Relaxed surfaces of PrPd5Al2 (I4/mmm)

Miller indices refer to the conventional cell with roughly a = 4.2 Å, c = 15.0 Å. A slab's termination, or an adsorbate's site, needn't be the most stable one. Unless it was free, the lattice is the bulk crystal's, which may come from another functional.

A (001) slab (4 Al, 10 Pd and 2 Pr atoms), relaxed in r2SCAN with the first 8 atoms held:
16
Lattice="4.1688 0 0 0 4.1688 0 0 0 28.3896" pbc="T T F"
Pd 2.084 0 6.606
Pd 0 2.084 6.606
Al 2.084 2.084 8.029
Al 0 0 8.067
Pd 2.084 0 9.627
Pd 0 2.084 9.627
Pd 0 0 11.828
Pr 2.084 2.084 11.828
Pd 2.084 0 14.063
Pd 0 2.084 14.063
Al 0 0 15.567
Al 2.084 2.084 15.642
Pd 2.084 0 17.131
Pd 0 2.084 17.131
Pd 2.084 2.084 19.069
Pr 0 0 19.525

A (001) slab with C added as an adsorbate (16 Al, 1 C, 40 Pd and 8 Pr atoms), relaxed in r2SCAN with the first 32 atoms held:
65
Lattice="8.3376 0 0 0 8.3376 0 0 0 28.3896" pbc="T T F"
Pd 2.084 0 6.606
Pd 6.253 0 6.606
Pd 0 2.084 6.606
Pd 4.169 2.084 6.606
Pd 2.084 4.169 6.606
Pd 6.253 4.169 6.606
Pd 0 6.253 6.606
Pd 4.169 6.253 6.606
Al 2.084 2.084 8.029
Al 6.253 2.084 8.029
Al 2.084 6.253 8.029
Al 6.253 6.253 8.029
Al 0 0 8.067
Al 4.169 0 8.067
Al 0 4.169 8.067
Al 4.169 4.169 8.067
Pd 2.084 0 9.627
Pd 6.253 0 9.627
Pd 0 2.084 9.627
Pd 4.169 2.084 9.627
Pd 2.084 4.169 9.627
Pd 6.253 4.169 9.627
Pd 0 6.253 9.627
Pd 4.169 6.253 9.627
Pd 0 0 11.828
Pd 4.169 0 11.828
Pr 2.084 2.084 11.828
Pr 6.253 2.084 11.828
Pd 0 4.169 11.828
Pd 4.169 4.169 11.828
Pr 2.084 6.253 11.828
Pr 6.253 6.253 11.828
Pd 2.087 4.171 14.043
Pd 6.25 4.171 14.043
Pd 0 6.253 14.035
Pd 4.169 6.253 14.039
Pd 2.087 8.336 14.043
Pd 6.25 8.336 14.043
Pd 0 2.084 14.079
Pd 4.169 2.084 14.054
Al 0 0 15.546
Al 4.169 0.001 15.541
Al 0 4.168 15.546
Al 4.169 4.168 15.541
Al 2.085 2.084 15.629
Al 6.253 2.084 15.629
Al 2.078 6.253 15.61
Al 6.26 6.253 15.61
Pd 0 2.084 17.114
Pd 4.169 2.084 17.136
Pd 2.089 4.182 17.087
Pd 6.248 4.182 17.087
Pd 0 6.253 17.106
Pd 4.169 6.253 17.072
Pd 2.089 8.325 17.087
Pd 6.248 8.325 17.087
Pd 2.068 2.084 19.002
Pd 6.269 2.084 19.002
Pd 2.189 6.253 19.038
Pd 6.149 6.253 19.038
C 0 2.084 19.274
Pr 4.169 0.032 19.486
Pr 4.169 4.137 19.486
Pr 0 4.432 19.628
Pr 0 8.074 19.628

A (001) slab with C added as an adsorbate (16 Al, 1 C, 40 Pd and 8 Pr atoms), relaxed in r2SCAN with the first 32 atoms held:
65
Lattice="8.3376 0 0 0 8.3376 0 0 0 28.3896" pbc="T T F"
Pr 0 0 6.369
Pr 4.169 0 6.369
Pr 0 4.169 6.369
Pr 4.169 4.169 6.369
Pd 2.084 2.084 6.825
Pd 6.253 2.084 6.825
Pd 2.084 6.253 6.825
Pd 6.253 6.253 6.825
Pd 2.084 0 8.768
Pd 6.253 0 8.768
Pd 0 2.084 8.768
Pd 4.169 2.084 8.768
Pd 2.084 4.169 8.768
Pd 6.253 4.169 8.768
Pd 0 6.253 8.768
Pd 4.169 6.253 8.768
Al 2.084 2.084 10.244
Al 6.253 2.084 10.244
Al 2.084 6.253 10.244
Al 6.253 6.253 10.244
Al 0 0 10.347
Al 4.169 0 10.347
Al 0 4.169 10.347
Al 4.169 4.169 10.347
Pd 2.084 0 11.828
Pd 6.253 0 11.828
Pd 0 2.084 11.828
Pd 4.169 2.084 11.828
Pd 2.084 4.169 11.828
Pd 6.253 4.169 11.828
Pd 0 6.253 11.828
Pd 4.169 6.253 11.828
Pd 4.169 0 14.049
Pr 2.088 2.088 14.041
Pr 6.25 2.088 14.041
Pd 0 4.169 14.049
Pd 4.169 4.169 14.03
Pr 2.088 6.25 14.041
Pr 6.25 6.25 14.041
Pd 0 0 14.059
Pd 4.169 2.101 16.243
Pd 2.101 4.169 16.243
Pd 6.237 4.169 16.243
Pd 4.169 6.237 16.243
Pd 2.116 0 16.252
Pd 6.221 0 16.252
Pd 0 2.116 16.252
Pd 0 6.221 16.252
Al 0 0 17.593
Al 4.169 0 17.786
Al 0 4.169 17.786
Al 2.092 2.092 17.85
Al 6.245 2.092 17.85
Al 4.169 4.169 17.851
Al 2.092 6.245 17.85
Al 6.245 6.245 17.85
Pd 2.002 0 19.339
Pd 6.336 0 19.339
Pd 0 2.002 19.339
Pd 4.169 2.035 19.286
Pd 2.035 4.169 19.286
Pd 6.302 4.169 19.286
Pd 0 6.336 19.339
Pd 4.169 6.302 19.286
C 0 0 19.908

A (001) slab with CH3 added as an adsorbate (16 Al, 1 C, 3 H, 40 Pd and 8 Pr atoms), relaxed in r2SCAN with the first 32 atoms held:
68
Lattice="8.3376 0 0 0 8.3376 0 0 0 28.3896" pbc="T T F"
Pd 2.084 0 6.606
Pd 6.253 0 6.606
Pd 0 2.084 6.606
Pd 4.169 2.084 6.606
Pd 2.084 4.169 6.606
Pd 6.253 4.169 6.606
Pd 0 6.253 6.606
Pd 4.169 6.253 6.606
Al 2.084 2.084 8.029
Al 6.253 2.084 8.029
Al 2.084 6.253 8.029
Al 6.253 6.253 8.029
Al 0 0 8.067
Al 4.169 0 8.067
Al 0 4.169 8.067
Al 4.169 4.169 8.067
Pd 2.084 0 9.627
Pd 6.253 0 9.627
Pd 0 2.084 9.627
Pd 4.169 2.084 9.627
Pd 2.084 4.169 9.627
Pd 6.253 4.169 9.627
Pd 0 6.253 9.627
Pd 4.169 6.253 9.627
Pd 0 0 11.828
Pd 4.169 0 11.828
Pr 2.084 2.084 11.828
Pr 6.253 2.084 11.828
Pd 0 4.169 11.828
Pd 4.169 4.169 11.828
Pr 2.084 6.253 11.828
Pr 6.253 6.253 11.828
Pd 6.254 0.001 14.046
Pd 4.172 2.084 14.048
Pd 2.084 4.171 14.05
Pd 6.254 4.168 14.046
Pd 0.002 6.253 14.048
Pd 4.167 6.253 14.045
Pd 2.084 8.335 14.05
Pd 8.336 2.084 14.053
Al 0 0 15.544
Al 0 4.169 15.544
Al 4.168 4.17 15.544
Al 4.168 8.336 15.544
Al 2.091 2.084 15.623
Al 6.255 2.084 15.636
Al 2.088 6.253 15.638
Al 6.252 6.253 15.619
Pd 2.088 0.011 17.119
Pd 0.032 2.084 17.119
Pd 4.166 2.084 17.113
Pd 2.088 4.158 17.119
Pd 6.253 4.175 17.109
Pd 4.171 6.253 17.114
Pd 8.337 6.253 17.112
Pd 6.253 8.331 17.109
Pd 6.265 2.084 19.02
Pd 2.036 2.084 19.137
Pd 2.093 6.253 19.061
Pd 6.242 6.253 19.069
Pr 4.151 0.014 19.489
Pr 4.151 4.154 19.489
Pr 8.311 4.204 19.452
Pr 8.311 8.302 19.452
C 2.845 2.084 21.171
H 3.955 2.084 21.27
H 2.515 1.22 21.761
H 2.515 2.949 21.761
